Relaxed structures from a DFT study of SiH4 adsorbed on bare ZrN(100)

They can include metastable forms and reference structures, such as a clean host or a free molecule. Learned potentials proposed many of the starting structures, and made any amorphous part.

A slab (H4N52SiZr52), relaxed in r2SCAN+rVV10 with the first 52 atoms held:
109
Lattice="11.6696 0 0 0 11.6696 0 0 0 24" pbc="T T F"
N 0 0 5
Zr 2.244 0.449 5
N 4.488 0.898 5
Zr 6.732 1.347 5
N 8.977 1.795 5
Zr 11.221 2.244 5
N 1.795 2.693 5
Zr 4.04 3.142 5
N 6.284 3.591 5
Zr 8.528 4.04 5
N 10.772 4.488 5
Zr 1.347 4.937 5
N 3.591 5.386 5
Zr 5.835 5.835 5
N 8.079 6.284 5
Zr 10.323 6.732 5
N 0.898 7.181 5
Zr 3.142 7.63 5
N 5.386 8.079 5
Zr 7.63 8.528 5
N 9.874 8.977 5
Zr 0.449 9.425 5
N 2.693 9.874 5
Zr 4.937 10.323 5
N 7.181 10.772 5
Zr 9.425 11.221 5
Zr 0 0 7.289
N 2.244 0.449 7.289
Zr 4.488 0.898 7.289
N 6.732 1.347 7.289
Zr 8.977 1.795 7.289
N 11.221 2.244 7.289
Zr 1.795 2.693 7.289
N 4.04 3.142 7.289
Zr 6.284 3.591 7.289
N 8.528 4.04 7.289
Zr 10.772 4.488 7.289
N 1.347 4.937 7.289
Zr 3.591 5.386 7.289
N 5.835 5.835 7.289
Zr 8.079 6.284 7.289
N 10.323 6.732 7.289
Zr 0.898 7.181 7.289
N 3.142 7.63 7.289
Zr 5.386 8.079 7.289
N 7.63 8.528 7.289
Zr 9.874 8.977 7.289
N 0.449 9.425 7.289
Zr 2.693 9.874 7.289
N 4.937 10.323 7.289
Zr 7.181 10.772 7.289
N 9.425 11.221 7.289
Zr 2.239 0.437 9.588
N 4.484 0.898 9.605
Zr 6.732 1.353 9.575
N 8.977 1.792 9.605
Zr 11.219 2.234 9.583
N 1.794 2.693 9.605
Zr 4.045 3.142 9.575
N 6.284 3.591 9.604
Zr 8.522 4.039 9.575
N 10.773 4.488 9.605
Zr 1.348 4.947 9.583
N 3.591 5.39 9.605
Zr 5.835 5.829 9.575
N 8.083 6.284 9.605
Zr 10.328 6.744 9.588
N 0.894 7.186 9.614
Zr 3.13 7.635 9.588
N 5.386 8.08 9.605
Zr 7.64 8.526 9.583
N 9.879 8.98 9.614
Zr 0.449 9.425 9.582
N 2.688 9.871 9.615
Zr 4.927 10.325 9.583
N 7.181 10.771 9.605
Zr 9.437 11.216 9.588
N 0.004 11.665 9.614
Zr 11.651 0.104 11.819
Zr 4.489 0.91 11.772
Zr 8.965 1.797 11.772
Zr 1.802 2.711 11.772
Zr 6.284 3.591 11.772
Zr 10.765 4.471 11.772
Zr 3.603 5.385 11.772
Zr 8.078 6.271 11.772
Zr 0.916 7.077 11.819
Zr 5.404 8.072 11.772
Zr 9.769 8.957 11.82
Zr 2.798 9.893 11.82
Zr 7.163 10.779 11.772
N 2.251 0.455 11.899
N 6.732 1.357 11.912
N 11.213 2.258 11.933
N 4.049 3.142 11.913
N 8.518 4.039 11.913
N 1.354 4.924 11.933
N 5.835 5.825 11.913
N 10.316 6.726 11.9
N 3.148 7.623 11.899
N 7.616 8.52 11.934
N 0.448 9.425 11.872
N 4.951 10.331 11.934
N 9.419 11.227 11.899
Si 0.449 9.425 13.614
H 0.746 7.892 13.928
H 10.582 9.128 13.926
H 1.985 9.723 13.926
H 0.152 10.959 13.928

A slab (H4N52SiZr52), relaxed in rev-vdW-DF2 with the first 52 atoms held:
109
Lattice="11.6754 0 0 0 11.6754 0 0 0 24.012" pbc="T T F"
N 0 0 5.003
Zr 2.245 0.449 5.003
N 4.49 0.898 5.003
Zr 6.735 1.348 5.003
N 8.982 1.796 5.003
Zr 11.227 2.245 5.003
N 1.796 2.694 5.003
Zr 4.042 3.144 5.003
N 6.287 3.593 5.003
Zr 8.532 4.042 5.003
N 10.777 4.49 5.003
Zr 1.348 4.939 5.003
N 3.593 5.389 5.003
Zr 5.838 5.838 5.003
N 8.083 6.287 5.003
Zr 10.328 6.735 5.003
N 0.898 7.185 5.003
Zr 3.144 7.634 5.003
N 5.389 8.083 5.003
Zr 7.634 8.532 5.003
N 9.879 8.982 5.003
Zr 0.449 9.43 5.003
N 2.694 9.879 5.003
Zr 4.939 10.328 5.003
N 7.185 10.777 5.003
Zr 9.43 11.227 5.003
Zr 0 0 7.293
N 2.245 0.449 7.293
Zr 4.49 0.898 7.293
N 6.735 1.348 7.293
Zr 8.982 1.796 7.293
N 11.227 2.245 7.293
Zr 1.796 2.694 7.293
N 4.042 3.144 7.293
Zr 6.287 3.593 7.293
N 8.532 4.042 7.293
Zr 10.777 4.49 7.293
N 1.348 4.939 7.293
Zr 3.593 5.389 7.293
N 5.838 5.838 7.293
Zr 8.083 6.287 7.293
N 10.328 6.735 7.293
Zr 0.898 7.185 7.293
N 3.144 7.634 7.293
Zr 5.389 8.083 7.293
N 7.634 8.532 7.293
Zr 9.879 8.982 7.293
N 0.449 9.43 7.293
Zr 2.694 9.879 7.293
N 4.939 10.328 7.293
Zr 7.185 10.777 7.293
N 9.43 11.227 7.293
Zr 2.239 0.437 9.59
N 4.487 0.898 9.612
Zr 6.736 1.352 9.577
N 8.981 1.793 9.612
Zr 11.225 2.236 9.583
N 1.795 2.695 9.612
Zr 4.046 3.143 9.577
N 6.287 3.593 9.61
Zr 8.527 4.042 9.577
N 10.779 4.49 9.612
Zr 1.348 4.949 9.583
N 3.592 5.392 9.612
Zr 5.838 5.833 9.577
N 8.086 6.287 9.612
Zr 10.334 6.748 9.59
N 0.895 7.188 9.616
Zr 3.131 7.64 9.59
N 5.389 8.084 9.612
Zr 7.643 8.531 9.583
N 9.882 8.984 9.616
Zr 0.449 9.43 9.591
N 2.692 9.876 9.616
Zr 4.93 10.329 9.583
N 7.184 10.776 9.612
Zr 9.442 11.221 9.59
N 0.003 11.673 9.616
Zr 11.658 0.098 11.824
Zr 4.491 0.909 11.779
Zr 8.97 1.797 11.779
Zr 1.803 2.71 11.779
Zr 6.287 3.593 11.779
Zr 10.771 4.475 11.779
Zr 3.604 5.388 11.779
Zr 8.082 6.275 11.779
Zr 0.916 7.087 11.823
Zr 5.404 8.076 11.779
Zr 9.781 8.963 11.823
Zr 2.792 9.897 11.823
Zr 7.17 10.785 11.779
N 2.252 0.456 11.903
N 6.736 1.357 11.913
N 11.219 2.258 11.93
N 4.051 3.143 11.913
N 8.524 4.042 11.913
N 1.354 4.927 11.93
N 5.838 5.829 11.913
N 10.321 6.729 11.903
N 3.15 7.627 11.904
N 7.621 8.526 11.93
N 0.449 9.43 11.877
N 4.953 10.335 11.93
N 9.424 11.234 11.904
Si 0.449 9.43 13.636
H 0.751 7.881 13.929
H 10.576 9.129 13.932
H 1.997 9.731 13.931
H 0.148 10.98 13.93

A slab (H4N52SiZr52), relaxed in vdW-DF2 with the first 52 atoms held:
109
Lattice="11.9497 0 0 0 11.9497 0 0 0 24.576" pbc="T T F"
N 0 0 5.12
Zr 2.298 0.46 5.12
N 4.596 0.92 5.12
Zr 6.894 1.379 5.12
N 9.192 1.838 5.12
Zr 11.49 2.298 5.12
N 1.838 2.758 5.12
Zr 4.137 3.217 5.12
N 6.435 3.677 5.12
Zr 8.733 4.137 5.12
N 11.03 4.596 5.12
Zr 1.379 5.056 5.12
N 3.677 5.515 5.12
Zr 5.975 5.975 5.12
N 8.273 6.435 5.12
Zr 10.571 6.894 5.12
N 0.92 7.353 5.12
Zr 3.217 7.813 5.12
N 5.515 8.273 5.12
Zr 7.813 8.733 5.12
N 10.111 9.192 5.12
Zr 0.46 9.651 5.12
N 2.758 10.111 5.12
Zr 5.056 10.571 5.12
N 7.353 11.03 5.12
Zr 9.651 11.49 5.12
Zr 0 0 7.464
N 2.298 0.46 7.464
Zr 4.596 0.92 7.464
N 6.894 1.379 7.464
Zr 9.192 1.838 7.464
N 11.49 2.298 7.464
Zr 1.838 2.758 7.464
N 4.137 3.217 7.464
Zr 6.435 3.677 7.464
N 8.733 4.137 7.464
Zr 11.03 4.596 7.464
N 1.379 5.056 7.464
Zr 3.677 5.515 7.464
N 5.975 5.975 7.464
Zr 8.273 6.435 7.464
N 10.571 6.894 7.464
Zr 0.92 7.353 7.464
N 3.217 7.813 7.464
Zr 5.515 8.273 7.464
N 7.813 8.733 7.464
Zr 10.111 9.192 7.464
N 0.46 9.651 7.464
Zr 2.758 10.111 7.464
N 5.056 10.571 7.464
Zr 7.353 11.03 7.464
N 9.651 11.49 7.464
Zr 2.291 0.445 9.824
Zr 6.893 1.386 9.803
Zr 11.488 2.287 9.812
Zr 4.144 3.218 9.803
Zr 8.725 4.136 9.803
Zr 1.381 5.066 9.811
Zr 5.976 5.967 9.803
Zr 10.578 6.909 9.824
Zr 3.202 7.82 9.824
Zr 7.824 8.73 9.812
Zr 0.46 9.652 9.823
Zr 5.045 10.573 9.811
Zr 9.666 11.483 9.824
N 4.591 0.919 9.852
N 9.192 1.834 9.852
N 1.838 2.759 9.851
N 6.434 3.677 9.851
N 11.031 4.595 9.851
N 3.677 5.52 9.852
N 8.277 6.434 9.852
N 0.916 7.359 9.862
N 5.516 8.274 9.851
N 10.117 9.196 9.863
N 2.752 10.108 9.862
N 7.353 11.03 9.851
N 0.004 11.944 9.863
Zr 11.931 0.13 12.12
Zr 4.596 0.939 12.069
Zr 9.172 1.838 12.069
Zr 1.85 2.786 12.067
Zr 6.435 3.677 12.072
Zr 11.019 4.568 12.067
Zr 3.697 5.515 12.069
Zr 8.273 6.414 12.069
Zr 0.938 7.224 12.119
Zr 5.543 8.261 12.068
Zr 9.981 9.174 12.119
Zr 2.888 10.13 12.119
Zr 7.326 11.043 12.067
N 2.304 0.465 12.168
N 6.893 1.392 12.18
N 11.481 2.31 12.209
N 4.149 3.219 12.18
N 8.721 4.135 12.18
N 1.388 5.044 12.209
N 5.976 5.962 12.18
N 10.564 6.889 12.168
N 3.223 7.807 12.168
N 7.801 8.724 12.209
N 0.46 9.652 12.161
N 5.068 10.58 12.209
N 9.646 11.497 12.168
Si 0.459 9.652 13.931
H 0.767 8.111 14.221
H 10.869 9.345 14.225
H 1.999 9.958 14.224
H 0.153 11.193 14.222

A slab (H4N52SiZr52), relaxed in RPBE with the first 52 atoms held:
109
Lattice="11.7758 0 0 0 11.7758 0 0 0 24.2184" pbc="T T F"
N 0 0 5.045
Zr 2.264 0.453 5.045
N 4.529 0.906 5.045
Zr 6.793 1.359 5.045
N 9.059 1.811 5.045
Zr 11.323 2.264 5.045
N 1.811 2.717 5.045
Zr 4.077 3.171 5.045
N 6.341 3.624 5.045
Zr 8.606 4.077 5.045
N 10.87 4.529 5.045
Zr 1.359 4.982 5.045
N 3.624 5.435 5.045
Zr 5.888 5.888 5.045
N 8.152 6.341 5.045
Zr 10.417 6.793 5.045
N 0.906 7.246 5.045
Zr 3.171 7.699 5.045
N 5.435 8.152 5.045
Zr 7.699 8.606 5.045
N 9.964 9.059 5.045
Zr 0.453 9.511 5.045
N 2.717 9.964 5.045
Zr 4.982 10.417 5.045
N 7.246 10.87 5.045
Zr 9.511 11.323 5.045
Zr 0 0 7.355
N 2.264 0.453 7.355
Zr 4.529 0.906 7.355
N 6.793 1.359 7.355
Zr 9.059 1.811 7.355
N 11.323 2.264 7.355
Zr 1.811 2.717 7.355
N 4.077 3.171 7.355
Zr 6.341 3.624 7.355
N 8.606 4.077 7.355
Zr 10.87 4.529 7.355
N 1.359 4.982 7.355
Zr 3.624 5.435 7.355
N 5.888 5.888 7.355
Zr 8.152 6.341 7.355
N 10.417 6.793 7.355
Zr 0.906 7.246 7.355
N 3.171 7.699 7.355
Zr 5.435 8.152 7.355
N 7.699 8.606 7.355
Zr 9.964 9.059 7.355
N 0.453 9.511 7.355
Zr 2.717 9.964 7.355
N 4.982 10.417 7.355
Zr 7.246 10.87 7.355
N 9.511 11.323 7.355
Zr 2.258 0.44 9.676
N 4.525 0.906 9.688
Zr 6.793 1.365 9.661
N 9.058 1.808 9.688
Zr 11.321 2.254 9.669
N 1.81 2.718 9.688
Zr 4.082 3.171 9.661
N 6.341 3.623 9.685
Zr 8.599 4.076 9.661
N 10.871 4.529 9.688
Zr 1.361 4.992 9.669
N 3.623 5.439 9.688
Zr 5.888 5.882 9.661
N 8.157 6.341 9.688
Zr 10.423 6.807 9.676
N 0.903 7.25 9.702
Zr 3.158 7.706 9.676
N 5.436 8.154 9.688
Zr 7.71 8.604 9.669
N 9.968 9.061 9.703
Zr 0.453 9.511 9.674
N 2.714 9.961 9.702
Zr 4.972 10.419 9.669
N 7.246 10.869 9.688
Zr 9.524 11.317 9.676
N 0.003 11.772 9.703
Zr 11.756 0.109 11.921
Zr 4.53 0.922 11.866
Zr 9.042 1.813 11.866
Zr 1.821 2.738 11.866
Zr 6.341 3.624 11.866
Zr 10.86 4.509 11.866
Zr 3.639 5.434 11.866
Zr 8.151 6.325 11.866
Zr 0.926 7.138 11.921
Zr 5.455 8.143 11.867
Zr 9.855 9.039 11.921
Zr 2.827 9.984 11.92
Zr 7.226 10.88 11.866
N 2.273 0.464 12.012
N 6.793 1.369 12.027
N 11.315 2.277 12.046
N 4.087 3.171 12.028
N 8.596 4.076 12.028
N 1.366 4.97 12.046
N 5.888 5.878 12.028
N 10.408 6.783 12.012
N 3.181 7.691 12.012
N 7.687 8.598 12.047
N 0.453 9.511 11.984
N 4.995 10.424 12.046
N 9.501 11.332 12.012
Si 0.453 9.511 13.75
H 0.754 7.965 14.064
H 10.683 9.211 14.067
H 1.998 9.811 14.066
H 0.153 11.058 14.064
